Relaxed structures: R-3m HgIn(11-20) on P4/mmm NbRu(101)

2 cells of HgIn(11-20) on 4 of NbRu(101), with [2-201] along [010]; the film is strained by +1.4% and −0.6% in the plane and −0.5% along its normal. The learned potential PET-MAD placed the film on the substrate, for up to three pairs of terminations. DFT then relaxed up to 6 Å on each side of the interface, with the rest of the substrate held and the rest of the film rigid, and the same atoms of each slab alone.

The interface (14 Hg, 14 In, 24 Nb and 24 Ru atoms), relaxed in r2SCAN+rVV10:
76
Lattice="-6.0773 0 0 -3.0387 -9.118 0 0 0 38.4" pbc="T T F"
Nb -6.076 -6.012 7.032
Nb -3.038 -6.012 7.032
Nb -6.076 -1.453 7.032
Nb -3.038 -1.453 7.032
Ru -7.59 -8.286 7.264
Ru -4.551 -8.286 7.264
Ru -4.551 -3.727 7.264
Ru -1.513 -3.727 7.264
Ru -7.598 -6.008 9.248
Ru -4.559 -6.008 9.248
Ru -4.559 -1.449 9.248
Ru -1.52 -1.449 9.248
Nb -6.075 -8.295 9.335
Nb -3.036 -8.295 9.335
Nb -6.075 -3.736 9.335
Nb -3.036 -3.736 9.335
Ru -7.597 -8.355 11.58
Ru -4.558 -8.355 11.58
Nb -6.077 -6.076 11.58
Nb -3.039 -6.076 11.58
Ru -4.558 -3.796 11.58
Ru -1.519 -3.796 11.58
Nb -6.077 -1.517 11.58
Nb -3.039 -1.517 11.58
Nb -6.075 -8.969 13.72
Nb -3.036 -8.967 13.718
Nb -6.077 -4.372 13.723
Nb -3.04 -4.372 13.72
Ru -7.591 -6.68 13.945
Ru -4.555 -6.679 13.943
Ru -4.555 -2.126 13.992
Ru -1.515 -2.127 13.994
Nb -6.077 -6.72 16.026
Nb -3.037 -6.723 16.026
Ru -7.592 -9.002 16.132
Ru -4.558 -9.002 16.125
Ru -4.559 -4.434 16.13
Ru -1.516 -4.434 16.13
Nb -6.075 -2.162 16.11
Nb -3.036 -2.166 16.107
Ru -7.607 -6.703 18.138
Ru -4.55 -6.705 18.144
Ru -4.549 -2.14 18.214
Ru -1.516 -2.113 18.203
Nb -6.071 -8.976 18.41
Nb -3.036 -8.992 18.411
Nb -6.073 -4.446 18.426
Nb -3.036 -4.432 18.414
In -3.041 -6.718 20.544
Hg -6.092 -6.715 20.581
Hg -4.555 -3.695 20.876
In -1.488 -3.489 20.855
In -4.548 -0.733 20.885
Hg -1.516 -0.536 20.909
In -6.198 -6.794 23.361
Hg -3.149 -6.604 23.362
In -2.994 -3.618 23.516
Hg -6.032 -3.806 23.639
In -4.508 -0.42 23.801
Hg -1.426 -0.318 23.836
Hg -7.681 -6.557 25.973
In -4.642 -6.557 25.973
In -6.162 -1.998 25.973
Hg -3.123 -1.998 25.973
In -6.933 -8.842 27.714
Hg -3.895 -8.838 27.723
Hg -5.415 -4.279 27.723
In -2.375 -4.283 27.714
Hg -7.683 -6.56 29.534
In -4.643 -6.556 29.496
In -6.163 -1.997 29.496
Hg -3.125 -2.001 29.534
In -6.919 -8.836 31.239
In -2.361 -4.277 31.239
Hg -3.88 -8.834 31.399
Hg -5.399 -4.275 31.399

The strained slab of R-3m HgIn(11-20) alone (14 Hg and 14 In atoms), relaxed in r2SCAN+rVV10:
28
Lattice="-6.0773 0 0 -3.0387 -9.118 0 0 0 24" pbc="T T F"
Hg -7.395 -8.419 6.63
Hg -4.462 -5.329 6.59
In -7.485 -5.343 6.845
In -4.33 -8.395 6.851
In -4.481 -2.356 7.051
Hg -1.403 -2.324 7.261
In -6.231 -6.898 9.421
Hg -3.177 -6.636 9.354
In -2.89 -3.686 9.684
In -4.355 -0.644 9.672
Hg -5.939 -3.912 9.813
Hg -1.236 -0.383 9.79
Hg -7.661 -6.519 12.068
In -4.623 -6.519 12.068
In -6.142 -1.96 12.068
Hg -3.103 -1.96 12.068
In -6.913 -8.804 13.809
Hg -3.876 -8.8 13.818
Hg -5.395 -4.241 13.818
In -2.355 -4.245 13.809
Hg -7.663 -6.522 15.629
In -4.623 -6.518 15.591
In -6.143 -1.959 15.591
Hg -3.105 -1.963 15.629
In -6.899 -8.798 17.333
In -2.341 -4.239 17.333
Hg -3.86 -8.796 17.493
Hg -5.379 -4.237 17.493
